Relaxed structures: P4/nmm SnO(001) on Fm-3m CeO2(110)

3 cells of SnO(001) on 2 of CeO2(110), with [100] along [1-10]; the film is strained by +1.0% and −4.8% in the plane and +1.9% along its normal. The learned potential PET-MAD placed the film on the substrate, for up to three pairs of terminations. DFT then relaxed up to 6 Å on each side of the interface, with the rest of the substrate held and the rest of the film rigid, and the same atoms of each slab alone.

The interface (20 Ce, 70 O and 30 Sn atoms), relaxed in r2SCAN+rVV10:
120
Lattice="3.8341 0 0 0 10.8444 0 0 0 56" pbc="T T F"
O 0 1.415 6.788
O 3.826 3.987 6.792
O 0 6.837 6.788
O 3.826 9.41 6.792
Ce 1.918 2.706 6.916
Ce 1.918 8.128 6.916
Ce 0.001 5.419 8.552
Ce 0.001 10.841 8.552
O 1.92 1.36 8.663
O 1.917 4.057 8.664
O 1.92 6.782 8.663
O 1.917 9.479 8.664
O 0.001 1.354 10.58
Ce 1.918 2.711 10.624
O 3.833 4.06 10.578
O 0.001 6.776 10.58
Ce 1.918 8.133 10.624
O 3.833 9.482 10.578
Ce 0 0 12.488
O 1.917 1.355 12.488
O 1.917 4.067 12.488
Ce 0 5.422 12.488
O 1.917 6.778 12.488
O 1.917 9.489 12.488
O 0 1.355 14.405
Ce 1.917 2.711 14.405
O 0 4.067 14.405
O 0 6.778 14.405
Ce 1.917 8.133 14.405
O 0 9.489 14.405
Ce 0 0 16.322
O 1.917 1.355 16.322
O 1.917 4.067 16.322
Ce 0 5.422 16.322
O 1.917 6.778 16.322
O 1.917 9.489 16.322
O 0 1.355 18.239
Ce 1.917 2.711 18.239
O 0 4.067 18.239
O 0 6.778 18.239
Ce 1.917 8.133 18.239
O 0 9.489 18.239
Ce 0 0 20.123
Ce 0 5.425 20.118
O 1.917 1.354 20.154
O 1.917 4.071 20.15
O 1.917 6.779 20.156
O 1.917 9.491 20.16
O 0 1.352 22.066
O 0 4.07 22.058
O 0 6.785 22.065
O 0 9.496 22.076
Ce 1.917 2.712 22.153
Ce 1.917 8.14 22.168
Ce 0 0.009 23.827
Ce 0 5.423 23.809
O 1.917 1.298 23.952
O 1.917 4.133 23.959
O 1.917 6.721 23.981
O 1.917 9.564 23.979
Sn 3.831 8.602 27.042
Sn 3.832 1.366 27.104
Sn 3.83 4.99 27.169
O 1.915 1.377 28.214
O 1.914 8.6 28.186
O 3.832 3.172 28.34
O 1.913 4.985 28.259
O 3.829 6.801 28.348
O 3.832 10.408 28.34
Sn 1.915 10.391 29.433
Sn 1.915 3.159 29.469
Sn 1.912 6.833 29.456
Sn 3.83 1.377 31.987
Sn 3.83 4.992 31.987
Sn 3.83 8.606 31.987
O 1.914 1.377 33.107
O 1.914 4.992 33.107
O 1.914 8.607 33.107
O 3.831 3.185 33.214
O 3.831 6.799 33.214
O 3.831 10.414 33.214
Sn 1.914 3.184 34.337
Sn 1.914 6.799 34.337
Sn 1.914 10.414 34.337
Sn 3.83 1.377 36.849
Sn 3.83 4.992 36.849
Sn 3.83 8.606 36.849
O 1.914 1.377 37.97
O 1.914 4.992 37.97
O 1.914 8.607 37.97
O 3.831 3.185 38.077
O 3.831 6.799 38.077
O 3.831 10.414 38.077
Sn 1.914 3.184 39.2
Sn 1.914 6.799 39.2
Sn 1.914 10.414 39.2
Sn 3.83 1.377 41.712
Sn 3.83 4.992 41.712
Sn 3.83 8.606 41.712
O 1.914 1.377 42.833
O 1.914 4.992 42.833
O 1.914 8.607 42.833
O 3.831 3.185 42.94
O 3.831 6.799 42.94
O 3.831 10.414 42.94
Sn 1.914 3.184 44.063
Sn 1.914 6.799 44.063
Sn 1.914 10.414 44.063
Sn 3.825 1.38 46.695
Sn 3.825 4.995 46.695
Sn 3.825 8.61 46.695
O 1.907 1.381 47.811
O 1.907 4.996 47.811
O 1.907 8.611 47.811
O 3.824 3.188 47.928
O 3.824 6.803 47.928
O 3.824 10.418 47.928
Sn 1.908 3.188 49.056
Sn 1.908 6.803 49.056
Sn 1.908 10.417 49.056

The strained slab of P4/nmm SnO(001) alone (30 O and 30 Sn atoms), relaxed in r2SCAN+rVV10:
60
Lattice="3.8341 0 0 0 10.8444 0 0 0 35.84" pbc="T T F"
Sn 3.827 1.38 6.931
Sn 3.827 4.995 6.931
Sn 3.827 8.609 6.931
O 1.91 1.38 8.052
O 1.91 4.995 8.052
O 1.91 8.609 8.052
O 3.827 3.187 8.171
O 3.827 6.802 8.171
O 3.827 10.417 8.171
Sn 1.91 3.187 9.287
Sn 1.91 6.802 9.287
Sn 1.91 10.417 9.287
Sn 3.831 1.377 11.886
Sn 3.831 4.992 11.886
Sn 3.831 8.607 11.886
O 1.915 1.378 13.006
O 1.915 4.992 13.006
O 1.915 8.607 13.006
O 3.832 3.185 13.114
O 3.832 6.8 13.114
O 3.832 10.415 13.114
Sn 1.915 3.185 14.236
Sn 1.915 6.8 14.236
Sn 1.915 10.415 14.236
Sn 3.831 1.377 16.749
Sn 3.831 4.992 16.749
Sn 3.831 8.607 16.749
O 1.915 1.378 17.869
O 1.915 4.992 17.869
O 1.915 8.607 17.869
O 3.832 3.185 17.977
O 3.832 6.8 17.977
O 3.832 10.415 17.977
Sn 1.915 3.185 19.099
Sn 1.915 6.8 19.099
Sn 1.915 10.415 19.099
Sn 3.831 1.377 21.612
Sn 3.831 4.992 21.612
Sn 3.831 8.607 21.612
O 1.915 1.378 22.732
O 1.915 4.992 22.732
O 1.915 8.607 22.732
O 3.832 3.185 22.84
O 3.832 6.8 22.84
O 3.832 10.415 22.84
Sn 1.915 3.185 23.962
Sn 1.915 6.8 23.962
Sn 1.915 10.415 23.962
Sn 3.826 1.381 26.595
Sn 3.826 4.996 26.595
Sn 3.826 8.611 26.595
O 1.908 1.382 27.71
O 1.908 4.997 27.71
O 1.908 8.612 27.71
O 3.825 3.189 27.828
O 3.825 6.804 27.828
O 3.825 10.419 27.828
Sn 1.909 3.188 28.956
Sn 1.909 6.803 28.956
Sn 1.909 10.418 28.956
